Relaxed structures from a DFT study of Ti on Si's site at the Si core of the basal 90° Shockley partial in SiC (P63mc)

They can include metastable forms and reference structures, such as a clean host or a free molecule. Learned potentials proposed many of the starting structures, and made any amorphous part.

The defect in the dipole's cell (C448Si447Ti, charge +2), relaxed in r2SCAN:
896
Lattice="19.5527 -20.1928 -1.5565 17.7566 20.1928 1.5522 0 0 12.3107" pbc="T T T"
Si 8.974 -2.385 -0.184
C 8.889 -5.503 -0.062
C 17.582 -17.962 -0.012
Si 19.378 -17.337 -0.007
C 19.457 -15.447 -0.009
Si 15.948 -14.785 -0.01
Si 21.248 -14.822 -0.01
C 15.972 -12.9 -0.01
C 21.284 -12.921 -0.012
Si 14.208 -12.269 -0.011
Si 19.514 -12.286 -0.011
Si 24.854 -12.311 -0.019
C 14.204 -10.399 -0.012
C 19.519 -10.396 -0.011
C 24.864 -10.398 -0.013
Si 12.429 -9.786 -0.014
Si 17.741 -9.764 -0.01
Si 23.08 -9.761 -0.012
Si 28.432 -9.762 -0.015
C 12.41 -7.915 -0.019
C 17.717 -7.873 -0.01
C 23.069 -7.851 -0.009
C 28.44 -7.826 -0.008
Si 8.882 -7.351 -0.035
Si 14.168 -7.28 -0.012
Si 19.484 -7.243 -0.009
Si 24.848 -7.211 -0.01
Si 30.236 -7.211 -0.017
C 14.127 -5.404 -0.008
C 19.43 -5.352 -0.007
C 24.81 -5.302 -0.005
C 30.264 -5.29 -0.024
Si 10.643 -4.885 -0.019
Si 5.409 -4.811 -0.021
Si 15.87 -4.748 -0.006
Si 21.191 -4.712 -0.009
Si 32.089 -4.692 -0.014
Si 26.589 -4.638 0.004
C 10.652 -3.055 -0.008
C 5.491 -2.925 -0.018
C 15.772 -2.856 0.002
C 21.077 -2.814 -0.012
C 32.192 -2.783 -0.028
C 26.463 -2.732 -0.011
Si 13.986 -2.253 0.004
Si 3.792 -2.237 0.011
Si 19.257 -2.201 -0.005
Si 24.612 -2.145 -0.009
Si 30.415 -2.116 -0.032
C 13.786 -0.365 0.029
C 19.057 -0.314 0
C 36.006 -0.303 -0.004
C 4.055 -0.345 0.072
Si 5.935 0.244 0.124
Si 11.991 0.23 0.072
Si 27.209 0.536 0.359
Si 9.406 0.205 1.202
C 8.072 -3.027 1.363
Si 25.07 0.521 1.425
C 8.969 2.096 1.414
C 20.234 -17.978 1.535
C 22.121 -15.465 1.53
C 16.81 -15.428 1.529
Si 23.923 -14.851 1.522
Si 18.59 -14.803 1.529
C 13.327 -12.879 1.529
C 18.624 -12.91 1.528
C 23.954 -12.939 1.522
Si 16.859 -12.276 1.528
Si 22.179 -12.296 1.526
C 11.549 -10.408 1.526
C 16.859 -10.396 1.528
C 22.188 -10.397 1.528
C 27.539 -10.408 1.523
Si 9.772 -9.804 1.524
Si 15.084 -9.773 1.527
Si 20.406 -9.764 1.529
Si 25.76 -9.757 1.525
C 9.764 -7.942 1.511
C 15.06 -7.892 1.526
C 20.386 -7.864 1.53
C 25.761 -7.828 1.529
Si 11.528 -7.322 1.526
Si 16.82 -7.256 1.529
Si 22.159 -7.232 1.53
Si 27.547 -7.183 1.533
C 6.256 -5.455 1.516
C 11.507 -5.463 1.53
C 16.768 -5.371 1.533
C 22.108 -5.336 1.532
C 27.551 -5.231 1.543
Si 8.029 -4.875 1.458
Si 13.239 -4.785 1.53
Si 18.52 -4.728 1.533
Si 23.877 -4.689 1.532
Si 29.408 -4.656 1.532
C 2.89 -2.87 1.542
C 13.166 -2.895 1.542
C 18.409 -2.833 1.536
C 23.76 -2.79 1.533
C 29.589 -2.774 1.529
Si 6.373 -2.357 1.527
Si 11.395 -2.309 1.527
Si 16.606 -2.217 1.543
Si 21.925 -2.185 1.533
Si 33.13 -2.178 1.529
C 21.699 -0.297 1.53
C 33.361 -0.28 1.51
Si 19.891 0.329 1.54
Si 35.172 0.343 1.531
Si 29.973 0.434 1.524
C 19.728 2.22 1.543
Si 5.185 2.798 1.545
Si 10.754 2.758 1.516
Si 16.154 2.823 1.547
Si 21.467 2.869 1.542
Si 31.878 2.914 1.545
C 5.25 4.698 1.536
C 10.689 4.661 1.531
C 16.07 4.713 1.544
C 21.399 4.749 1.546
C 31.929 4.79 1.544
Si 7.058 5.308 1.509
Si 12.47 5.316 1.54
Si 17.838 5.357 1.544
Si 28.429 5.465 1.548
C 7.078 7.23 1.527
C 12.444 7.228 1.541
C 17.8 7.251 1.544
C 23.12 7.282 1.547
C 28.427 7.323 1.543
Si 10.655 7.853 1.538
Si 16.013 7.87 1.544
Si 21.341 7.889 1.545
Si 26.652 7.921 1.547
C 10.658 9.774 1.542
C 16.008 9.766 1.544
C 21.33 9.765 1.543
C 26.644 9.777 1.538
Si 14.23 10.401 1.544
Si 19.558 10.397 1.544
Si 24.867 10.386 1.54
C 14.252 12.311 1.547
C 19.572 12.287 1.545
C 24.865 12.251 1.535
Si 16.042 12.929 1.547
Si 21.348 12.899 1.542
C 16.097 14.826 1.549
C 21.39 14.781 1.544
Si 17.895 15.449 1.55
Ti 27.642 -2.165 1.593
C 11.156 -0.42 1.593
C 1.344 -0.316 1.552
C 16.395 -0.33 1.561
Si 3.155 0.304 1.569
Si 14.57 0.286 1.585
C 3.354 2.195 1.552
C 14.384 2.179 1.551
C 30.108 2.311 1.556
C 24.923 2.37 1.552
Si 26.668 2.996 1.598
C 26.669 4.843 1.571
Si 23.146 5.407 1.551
C 18.007 17.348 1.556
Si 16.261 17.993 1.552
C 28.235 -0.19 1.713
C 6.745 -0.522 1.759
C 8.277 -0.526 2.472
Si 8.808 -2.356 2.906
Si 8.881 -7.338 3.046
C 8.877 -5.479 3.02
Si 10.616 -4.83 3.05
C 24.404 -0.25 3.007
C 30.817 -0.241 3.026
Si 7.944 2.72 2.972
C 7.955 4.643 3.027
C 17.579 -17.962 3.068
Si 19.374 -17.337 3.071
C 19.454 -15.446 3.068
Si 15.955 -14.776 3.068
Si 21.245 -14.821 3.067
C 15.977 -12.895 3.068
C 21.282 -12.92 3.065
Si 14.21 -12.271 3.069
Si 19.512 -12.286 3.067
Si 24.856 -12.313 3.058
C 14.206 -10.402 3.067
C 19.518 -10.396 3.068
C 24.866 -10.399 3.063
Si 12.431 -9.791 3.065
Si 17.74 -9.765 3.068
Si 23.081 -9.761 3.066
Si 28.432 -9.762 3.063
C 12.416 -7.925 3.06
C 17.716 -7.874 3.069
C 23.07 -7.85 3.068
C 28.44 -7.826 3.071
Si 14.171 -7.281 3.064
Si 19.484 -7.244 3.069
Si 24.85 -7.211 3.069
Si 30.236 -7.211 3.076
C 14.13 -5.405 3.065
C 19.428 -5.353 3.072
C 24.814 -5.301 3.07
C 30.266 -5.291 3.086
Si 5.41 -4.817 3.065
Si 15.87 -4.746 3.072
Si 21.19 -4.713 3.072
Si 32.094 -4.698 3.077
Si 26.594 -4.639 3.095
C 5.496 -2.939 3.074
C 10.574 -2.935 3.057
C 15.768 -2.852 3.079
C 21.074 -2.817 3.074
C 32.206 -2.797 3.09
Si 3.787 -2.247 3.082
Si 13.977 -2.247 3.086
Si 19.257 -2.202 3.076
Si 24.639 -2.142 3.062
Si 30.442 -2.116 3.072
C 13.7 -0.365 3.141
C 3.972 -0.349 3.111
C 19.055 -0.315 3.077
C 36.003 -0.301 3.079
Si 5.768 0.242 3.147
Si 0.511 0.324 3.095
Si 17.247 0.313 3.089
Si 22.544 0.361 3.052
Si 32.581 0.377 3.062
C 6.069 2.132 3.068
C 11.664 2.121 3.087
C 17.074 2.205 3.084
C 22.358 2.245 3.082
C 32.718 2.263 3.08
C 27.535 2.376 3.146
Si 2.493 2.833 3.094
Si 13.454 2.784 3.091
Si 18.825 2.845 3.08
Si 24.07 2.931 3.099
Si 34.497 2.88 3.08
Si 29.289 3.009 3.089
C 13.379 4.682 3.081
C 18.744 4.73 3.082
C 24.034 4.798 3.098
C 29.303 4.853 3.083
Si 9.76 5.279 3.066
Si 15.157 5.336 3.083
Si 20.5 5.376 3.083
Si 25.783 5.45 3.104
Si 31.076 5.445 3.082
C 9.759 7.209 3.075
C 15.123 7.24 3.083
C 20.465 7.262 3.083
C 25.771 7.311 3.089
Si 7.979 7.862 3.07
Si 13.334 7.86 3.082
Si 18.683 7.88 3.082
Si 23.994 7.907 3.085
Si 29.312 7.925 3.082
C 13.333 9.768 3.083
C 18.673 9.766 3.082
C 23.984 9.77 3.08
Si 11.554 10.417 3.081
Si 16.899 10.399 3.083
Si 22.211 10.392 3.081
C 11.569 12.344 3.085
C 16.919 12.299 3.085
C 22.217 12.271 3.081
Si 13.368 12.949 3.084
Si 18.701 12.918 3.084
Si 23.99 12.87 3.074
C 18.754 14.809 3.087
C 13.413 14.855 3.086
Si 20.541 15.428 3.085
Si 15.226 15.466 3.088
C 15.335 17.368 3.09
Si 18.915 17.979 3.096
C 26.472 -2.732 3.164
Si 11.82 0.221 3.188
Si 27.877 0.573 3.421
Si 8.34 0.214 4.294
C 8.057 -3.006 4.496
Si 30.005 0.547 4.497
C 8.797 2.083 4.503
C 20.231 -17.977 4.609
Si 22.042 -17.357 4.612
C 22.12 -15.463 4.605
C 16.806 -15.432 4.607
Si 18.588 -14.806 4.608
Si 23.922 -14.849 4.597
C 13.323 -12.887 4.607
C 18.623 -12.912 4.607
C 23.953 -12.938 4.597
Si 16.858 -12.277 4.607
Si 22.179 -12.296 4.603
C 11.549 -10.409 4.604
C 16.858 -10.396 4.607
C 22.189 -10.395 4.605
C 27.539 -10.409 4.599
Si 9.773 -9.805 4.598
Si 15.083 -9.771 4.606
Si 20.407 -9.762 4.606
Si 25.759 -9.758 4.603
C 9.764 -7.944 4.584
C 15.059 -7.89 4.605
C 20.388 -7.862 4.608
C 25.758 -7.832 4.607
Si 11.526 -7.32 4.59
Si 16.82 -7.255 4.607
Si 22.163 -7.229 4.608
Si 27.542 -7.189 4.614
C 6.257 -5.462 4.598
C 11.505 -5.457 4.583
C 16.767 -5.371 4.61
C 22.116 -5.33 4.61
C 27.532 -5.253 4.626
Si 8.02 -4.866 4.556
Si 13.245 -4.796 4.604
Si 18.519 -4.728 4.611
Si 23.888 -4.678 4.611
Si 29.337 -4.617 4.606
C 2.892 -2.864 4.622
C 13.18 -2.917 4.614
C 18.407 -2.834 4.615
C 23.778 -2.77 4.615
C 29.334 -2.632 4.596
Si 11.413 -2.363 4.627
Si 6.377 -2.298 4.609
Si 16.606 -2.217 4.618
Si 21.932 -2.182 4.612
Si 33.143 -2.178 4.616
C 1.358 -0.316 4.644
C 16.408 -0.331 4.625
C 21.708 -0.296 4.591
C 33.365 -0.281 4.612
Si 14.595 0.288 4.642
Si 19.891 0.331 4.61
Si 35.171 0.343 4.62
Si 25.117 0.395 4.586
C 3.368 2.189 4.636
C 14.4 2.181 4.624
C 19.725 2.22 4.62
C 24.963 2.285 4.628
C 30.142 2.389 4.623
Si 10.684 2.685 4.6
Si 5.205 2.783 4.629
Si 16.161 2.826 4.622
Si 21.462 2.869 4.618
Si 31.902 2.946 4.619
C 10.656 4.621 4.611
C 5.257 4.688 4.616
C 16.074 4.715 4.621
C 21.397 4.75 4.622
C 26.666 4.836 4.646
C 31.942 4.811 4.62
Si 7.066 5.294 4.588
Si 12.453 5.296 4.617
Si 17.84 5.358 4.621
Si 23.141 5.418 4.626
Si 28.428 5.456 4.63
C 7.08 7.223 4.604
C 12.436 7.217 4.618
C 17.801 7.252 4.621
C 23.118 7.288 4.624
C 28.427 7.318 4.623
Si 10.653 7.854 4.615
Si 16.014 7.871 4.621
Si 21.339 7.892 4.622
Si 26.652 7.919 4.625
C 10.657 9.775 4.619
C 16.008 9.766 4.621
C 21.328 9.767 4.62
C 26.643 9.775 4.616
Si 14.231 10.404 4.621
Si 19.557 10.397 4.622
Si 24.868 10.387 4.617
C 14.252 12.313 4.623
C 19.571 12.287 4.623
C 24.866 12.255 4.612
Si 16.042 12.929 4.624
Si 21.347 12.899 4.621
C 16.097 14.826 4.626
C 21.389 14.779 4.622
Si 17.895 15.45 4.627
C 18.007 17.35 4.634
Si 16.26 17.994 4.632
Si 27.369 -2.081 4.672
C 6.594 -0.402 4.689
Si 3.183 0.299 4.669
Si 26.668 2.985 4.666
C 11.025 -0.533 4.837
C 26.897 -0.234 4.764
C 9.483 -0.553 5.514
Si 8.974 -2.385 5.971
C 17.578 -17.963 6.144
Si 19.376 -17.338 6.148
C 19.455 -15.448 6.146
Si 15.944 -14.789 6.145
Si 21.247 -14.822 6.145
C 15.97 -12.903 6.145
C 21.283 -12.921 6.143
Si 14.207 -12.27 6.144
Si 19.513 -12.286 6.144
Si 24.854 -12.312 6.136
C 14.203 -10.4 6.144
C 19.519 -10.396 6.145
C 24.864 -10.399 6.141
Si 12.428 -9.786 6.142
Si 17.741 -9.764 6.145
Si 23.082 -9.759 6.144
Si 28.433 -9.766 6.14
C 12.41 -7.915 6.137
C 17.717 -7.873 6.146
C 23.073 -7.846 6.146
C 28.442 -7.835 6.146
Si 8.882 -7.351 6.121
Si 14.168 -7.28 6.144
Si 19.485 -7.243 6.147
Si 24.854 -7.205 6.147
Si 30.234 -7.212 6.138
C 8.889 -5.503 6.093
C 14.127 -5.404 6.147
C 19.43 -5.352 6.149
C 30.259 -5.288 6.134
Si 10.643 -4.885 6.137
Si 5.41 -4.811 6.135
Si 15.869 -4.748 6.15
Si 21.191 -4.711 6.149
Si 32.083 -4.695 6.143
C 10.652 -3.055 6.147
C 5.491 -2.925 6.137
C 32.163 -2.784 6.139
Si 30.377 -2.121 6.125
C 24.278 -0.261 6.11
C 30.649 -0.223 6.083
Si 22.496 0.361 6.139
Si 32.515 0.378 6.129
C 11.69 2.122 6.143
Si 7.955 2.724 6.091
Si 24.069 2.937 6.149
C 7.959 4.646 6.126
Si 9.761 5.283 6.145
Si 7.979 7.861 6.146
C 24.825 -5.288 6.151
Si 26.615 -4.631 6.184
C 15.77 -2.856 6.157
C 21.073 -2.814 6.15
C 26.564 -2.688 6.248
Si 13.985 -2.253 6.159
Si 3.792 -2.238 6.167
Si 19.255 -2.201 6.153
Si 24.643 -2.136 6.168
C 13.786 -0.365 6.184
C 4.055 -0.345 6.228
C 19.058 -0.313 6.156
C 36.006 -0.303 6.156
Si 11.991 0.23 6.227
Si 0.504 0.326 6.171
Si 17.239 0.313 6.168
C 6.1 2.141 6.184
C 17.071 2.204 6.164
C 22.353 2.247 6.155
C 32.701 2.259 6.157
C 27.519 2.358 6.218
Si 13.466 2.796 6.154
Si 18.824 2.844 6.161
Si 34.49 2.875 6.159
Si 29.277 2.963 6.174
C 13.383 4.689 6.156
C 18.743 4.729 6.161
C 24.033 4.799 6.16
C 29.296 4.824 6.168
Si 15.16 5.339 6.158
Si 20.5 5.375 6.161
Si 25.783 5.449 6.178
Si 31.068 5.434 6.16
C 9.759 7.211 6.152
C 15.125 7.241 6.159
C 20.465 7.262 6.161
C 25.771 7.31 6.167
Si 13.335 7.859 6.156
Si 18.683 7.879 6.161
Si 23.994 7.906 6.163
Si 29.312 7.926 6.16
C 13.334 9.766 6.158
C 18.673 9.765 6.161
C 23.984 9.77 6.157
Si 11.556 10.411 6.159
Si 16.899 10.399 6.161
Si 22.211 10.392 6.159
C 11.575 12.332 6.163
C 16.919 12.299 6.163
C 22.217 12.27 6.158
Si 13.371 12.945 6.164
Si 18.701 12.918 6.162
Si 23.991 12.867 6.153
C 13.42 14.848 6.169
C 18.754 14.81 6.165
Si 20.541 15.43 6.164
Si 15.23 15.464 6.168
C 15.343 17.365 6.174
Si 18.916 17.98 6.177
Si 5.935 0.244 6.279
Si 27.205 0.552 6.48
Si 9.406 0.205 7.358
C 8.072 -3.027 7.518
Si 8.029 -4.875 7.613
Si 25.053 0.537 7.596
C 8.969 2.096 7.569
C 20.233 -17.979 7.689
C 22.121 -15.465 7.685
C 16.806 -15.43 7.684
Si 23.923 -14.851 7.678
Si 18.588 -14.804 7.684
C 13.326 -12.882 7.684
C 18.623 -12.911 7.683
C 23.954 -12.939 7.677
Si 16.858 -12.278 7.683
Si 22.179 -12.296 7.681
C 11.549 -10.409 7.682
C 16.858 -10.397 7.683
C 22.189 -10.395 7.683
C 27.539 -10.41 7.678
Si 9.772 -9.804 7.679
Si 15.083 -9.773 7.683
Si 20.407 -9.763 7.684
Si 25.759 -9.759 7.68
C 9.763 -7.942 7.667
C 15.06 -7.892 7.681
C 20.388 -7.862 7.685
C 25.76 -7.834 7.685
Si 11.528 -7.322 7.681
Si 16.82 -7.256 7.685
Si 22.163 -7.23 7.685
Si 27.547 -7.197 7.689
C 6.256 -5.456 7.671
C 11.507 -5.463 7.685
C 16.767 -5.371 7.688
C 22.113 -5.332 7.687
C 27.554 -5.272 7.699
Si 13.239 -4.785 7.685
Si 18.519 -4.728 7.688
Si 23.885 -4.684 7.688
Si 29.381 -4.667 7.687
C 2.891 -2.87 7.697
C 13.166 -2.895 7.698
C 18.405 -2.833 7.691
C 23.772 -2.784 7.689
C 29.449 -2.76 7.686
Si 6.374 -2.357 7.682
Si 11.394 -2.309 7.682
Si 16.603 -2.217 7.698
Si 21.93 -2.183 7.688
Si 33.115 -2.18 7.685
Si 27.652 -2.115 7.747
C 11.156 -0.42 7.748
C 1.345 -0.316 7.708
C 16.394 -0.33 7.715
C 21.703 -0.295 7.686
C 33.345 -0.282 7.668
Si 3.156 0.304 7.724
Si 14.569 0.286 7.74
Si 19.891 0.33 7.696
Si 35.166 0.342 7.688
Si 29.935 0.411 7.663
C 3.354 2.195 7.707
C 14.384 2.179 7.707
C 19.729 2.221 7.698
C 30.088 2.292 7.709
C 24.923 2.377 7.709
Si 5.186 2.798 7.7
Si 10.754 2.758 7.671
Si 16.154 2.823 7.702
Si 21.467 2.87 7.697
Si 31.866 2.905 7.697
C 5.25 4.698 7.691
C 10.689 4.661 7.687
C 16.07 4.713 7.699
C 21.399 4.75 7.701
C 26.668 4.846 7.726
C 31.923 4.783 7.699
Si 7.059 5.308 7.664
Si 12.47 5.316 7.695
Si 17.838 5.357 7.699
Si 23.146 5.407 7.706
Si 28.429 5.465 7.703
C 7.078 7.23 7.682
C 12.445 7.227 7.696
C 17.8 7.251 7.699
C 23.121 7.282 7.702
C 28.427 7.323 7.698
Si 10.655 7.852 7.693
Si 16.013 7.87 7.699
Si 21.341 7.889 7.7
Si 26.652 7.921 7.703
C 10.658 9.772 7.697
C 16.008 9.765 7.7
C 21.33 9.765 7.698
C 26.644 9.777 7.694
Si 14.23 10.401 7.7
Si 19.558 10.397 7.699
Si 24.867 10.386 7.695
C 14.252 12.31 7.702
C 19.572 12.287 7.7
C 24.865 12.251 7.691
Si 16.042 12.928 7.703
Si 21.348 12.899 7.698
C 16.097 14.825 7.706
C 21.39 14.781 7.699
Si 17.895 15.449 7.706
C 18.007 17.348 7.713
Si 16.261 17.992 7.711
C 28.153 -0.245 7.846
Si 26.669 3.002 7.75
C 6.745 -0.522 7.914
C 8.277 -0.526 8.627
Si 8.808 -2.356 9.062
Si 7.944 2.72 9.127
C 17.577 -17.962 9.221
Si 19.374 -17.337 9.225
C 19.454 -15.447 9.223
Si 15.954 -14.776 9.224
Si 21.245 -14.821 9.222
C 15.976 -12.896 9.223
C 21.282 -12.92 9.22
Si 14.21 -12.271 9.224
Si 19.512 -12.286 9.222
Si 24.856 -12.314 9.214
C 14.206 -10.403 9.222
C 19.518 -10.396 9.222
C 24.866 -10.4 9.219
Si 12.431 -9.791 9.22
Si 17.74 -9.765 9.223
Si 23.083 -9.76 9.221
Si 28.433 -9.765 9.219
C 12.416 -7.925 9.215
C 17.716 -7.874 9.223
C 23.073 -7.847 9.223
C 28.441 -7.834 9.228
Si 8.882 -7.338 9.201
Si 14.17 -7.281 9.219
Si 19.484 -7.244 9.224
Si 24.854 -7.207 9.223
Si 30.234 -7.213 9.23
C 8.877 -5.479 9.176
C 14.13 -5.405 9.22
C 19.428 -5.353 9.226
C 24.827 -5.291 9.224
C 30.26 -5.289 9.239
Si 5.41 -4.817 9.221
Si 10.616 -4.829 9.205
Si 15.869 -4.746 9.227
Si 21.19 -4.713 9.225
Si 32.087 -4.702 9.23
Si 26.617 -4.634 9.225
C 5.497 -2.94 9.229
C 10.574 -2.935 9.212
C 15.767 -2.852 9.235
C 21.069 -2.817 9.223
C 32.177 -2.797 9.234
C 26.569 -2.692 9.213
Si 3.788 -2.247 9.237
Si 13.976 -2.247 9.242
Si 19.254 -2.202 9.229
Si 24.671 -2.137 9.199
Si 30.4 -2.132 9.228
C 19.053 -0.315 9.23
C 30.774 -0.252 9.177
C 36.002 -0.302 9.232
C 24.411 -0.246 9.165
Si 0.51 0.324 9.25
Si 17.246 0.313 9.243
Si 22.54 0.363 9.211
Si 32.562 0.378 9.215
C 6.069 2.132 9.223
C 11.664 2.121 9.242
C 17.073 2.205 9.239
C 22.359 2.247 9.237
C 32.707 2.261 9.234
Si 2.493 2.833 9.249
Si 13.454 2.784 9.246
Si 18.825 2.846 9.236
Si 34.492 2.879 9.234
Si 29.284 3.004 9.243
C 7.955 4.643 9.182
C 13.379 4.682 9.237
C 18.744 4.731 9.237
C 29.301 4.848 9.238
Si 9.76 5.279 9.221
Si 15.157 5.336 9.238
Si 20.5 5.376 9.239
Si 31.073 5.442 9.237
C 9.759 7.208 9.231
C 15.123 7.239 9.238
C 20.465 7.262 9.238
C 25.772 7.31 9.245
Si 7.979 7.861 9.225
Si 13.334 7.86 9.237
Si 18.683 7.879 9.238
Si 23.994 7.906 9.241
Si 29.311 7.925 9.238
C 13.333 9.768 9.239
C 18.673 9.765 9.238
C 23.984 9.77 9.235
Si 11.554 10.416 9.237
Si 16.899 10.399 9.238
Si 22.211 10.392 9.237
C 11.568 12.343 9.24
C 16.92 12.298 9.24
C 22.217 12.271 9.236
Si 13.367 12.948 9.24
Si 18.701 12.917 9.24
Si 23.99 12.87 9.229
C 18.755 14.808 9.243
C 13.411 14.853 9.241
Si 20.541 15.427 9.241
Si 15.224 15.465 9.243
C 15.326 17.368 9.245
C 13.7 -0.365 9.296
C 3.973 -0.349 9.267
Si 5.768 0.242 9.303
Si 11.82 0.221 9.344
C 27.53 2.372 9.299
Si 24.071 2.935 9.261
C 24.034 4.799 9.255
Si 25.783 5.45 9.261
Si 18.916 17.979 9.251
Si 27.851 0.573 9.565
Si 8.341 0.215 10.449
C 9.764 -7.944 10.739
Si 11.526 -7.32 10.745
C 11.505 -5.457 10.738
Si 8.021 -4.866 10.712
C 8.058 -3.006 10.652
C 23.778 -2.773 10.741
C 21.701 -0.296 10.743
Si 30.006 0.546 10.668
C 8.797 2.083 10.659
Si 7.066 5.294 10.744
C 20.231 -17.977 10.763
Si 22.042 -17.357 10.767
C 22.12 -15.463 10.759
C 16.808 -15.431 10.762
Si 18.589 -14.805 10.763
Si 23.922 -14.849 10.753
C 13.323 -12.886 10.763
C 18.623 -12.911 10.762
C 23.953 -12.938 10.753
Si 16.859 -12.276 10.762
Si 22.179 -12.296 10.758
C 11.549 -10.409 10.759
C 16.858 -10.396 10.762
C 22.189 -10.396 10.76
C 27.538 -10.409 10.755
Si 9.773 -9.805 10.754
Si 15.083 -9.771 10.761
Si 20.407 -9.762 10.761
Si 25.759 -9.758 10.758
C 15.059 -7.89 10.76
C 20.388 -7.862 10.763
C 25.757 -7.833 10.763
Si 16.82 -7.255 10.762
Si 22.163 -7.229 10.763
Si 27.541 -7.189 10.765
C 6.257 -5.462 10.753
C 16.767 -5.371 10.765
C 22.115 -5.33 10.763
C 27.531 -5.253 10.773
Si 13.245 -4.796 10.759
Si 18.519 -4.728 10.766
Si 23.887 -4.68 10.759
Si 29.337 -4.618 10.766
C 2.892 -2.865 10.777
C 13.18 -2.917 10.77
C 18.407 -2.834 10.769
C 29.335 -2.635 10.769
Si 11.413 -2.363 10.782
Si 6.377 -2.298 10.765
Si 16.606 -2.217 10.773
Si 21.932 -2.182 10.754
Si 33.141 -2.178 10.759
Si 27.37 -2.089 10.807
C 6.594 -0.402 10.844
C 1.359 -0.317 10.798
C 16.407 -0.33 10.78
C 33.357 -0.281 10.758
Si 3.183 0.299 10.824
Si 14.594 0.288 10.797
Si 19.888 0.33 10.763
Si 35.168 0.343 10.77
Si 25.115 0.397 10.753
C 3.369 2.189 10.791
C 14.4 2.181 10.779
C 19.724 2.22 10.774
C 24.963 2.284 10.787
C 30.137 2.386 10.778
Si 10.684 2.685 10.755
Si 5.206 2.783 10.784
Si 16.161 2.826 10.777
Si 21.462 2.869 10.775
Si 31.9 2.945 10.777
Si 26.669 2.979 10.829
C 10.656 4.62 10.766
C 5.257 4.688 10.771
C 16.074 4.715 10.776
C 21.396 4.75 10.777
C 26.666 4.832 10.802
C 31.94 4.809 10.776
Si 12.453 5.296 10.772
Si 17.84 5.358 10.776
Si 23.141 5.418 10.783
Si 28.428 5.454 10.787
C 7.081 7.222 10.76
C 12.437 7.216 10.774
C 17.801 7.252 10.777
C 23.117 7.288 10.78
C 28.427 7.317 10.778
Si 10.653 7.853 10.77
Si 16.014 7.871 10.776
Si 21.339 7.892 10.778
Si 26.652 7.919 10.781
C 10.658 9.773 10.774
C 16.008 9.766 10.777
C 21.328 9.767 10.776
C 26.644 9.775 10.771
Si 14.231 10.403 10.776
Si 19.557 10.397 10.777
Si 24.868 10.387 10.773
C 14.252 12.312 10.778
C 19.572 12.287 10.778
C 24.867 12.255 10.768
Si 16.042 12.929 10.778
Si 21.347 12.898 10.776
C 16.097 14.826 10.78
C 21.389 14.779 10.777
Si 17.895 15.45 10.782
C 18.007 17.35 10.787
Si 16.259 17.993 10.784
C 26.907 -0.236 10.919
C 11.025 -0.533 10.993
C 9.483 -0.553 11.669
C 30.666 -0.216 12.243
Si 7.955 2.723 12.247
C 24.262 -0.268 12.261
Si 0.504 0.326 12.324
Si 17.239 0.312 12.323
Si 22.493 0.356 12.29
Si 32.525 0.381 12.285
C 6.1 2.141 12.34
C 11.691 2.122 12.298
C 17.07 2.204 12.319
C 22.352 2.245 12.31
C 32.707 2.262 12.311
Si 13.466 2.796 12.31
Si 18.824 2.843 12.316
Si 24.068 2.935 12.311
Si 34.493 2.877 12.314
Si 29.278 2.962 12.336
C 7.959 4.646 12.282
C 13.383 4.689 12.312
C 18.743 4.729 12.316
C 24.033 4.798 12.316
C 29.296 4.824 12.324
Si 9.761 5.283 12.301
Si 15.16 5.339 12.313
Si 20.5 5.375 12.317
Si 25.783 5.447 12.335
Si 31.069 5.435 12.317
C 9.759 7.211 12.308
C 15.125 7.241 12.314
C 20.465 7.262 12.317
C 25.771 7.309 12.322
Si 7.979 7.861 12.302
Si 13.335 7.859 12.312
Si 18.683 7.879 12.316
Si 23.994 7.906 12.318
Si 29.312 7.926 12.315
C 13.334 9.766 12.314
C 18.673 9.765 12.316
C 23.984 9.769 12.313
Si 11.556 10.411 12.314
Si 16.899 10.399 12.316
Si 22.211 10.391 12.314
C 11.575 12.332 12.317
C 16.919 12.299 12.318
C 22.217 12.27 12.314
Si 13.371 12.945 12.318
Si 18.701 12.918 12.317
Si 23.991 12.867 12.308
C 13.419 14.849 12.32
C 18.754 14.81 12.32
Si 20.541 15.43 12.319
Si 15.229 15.464 12.32
C 15.342 17.366 12.321
Si 18.916 17.98 12.33
C 27.522 2.352 12.378
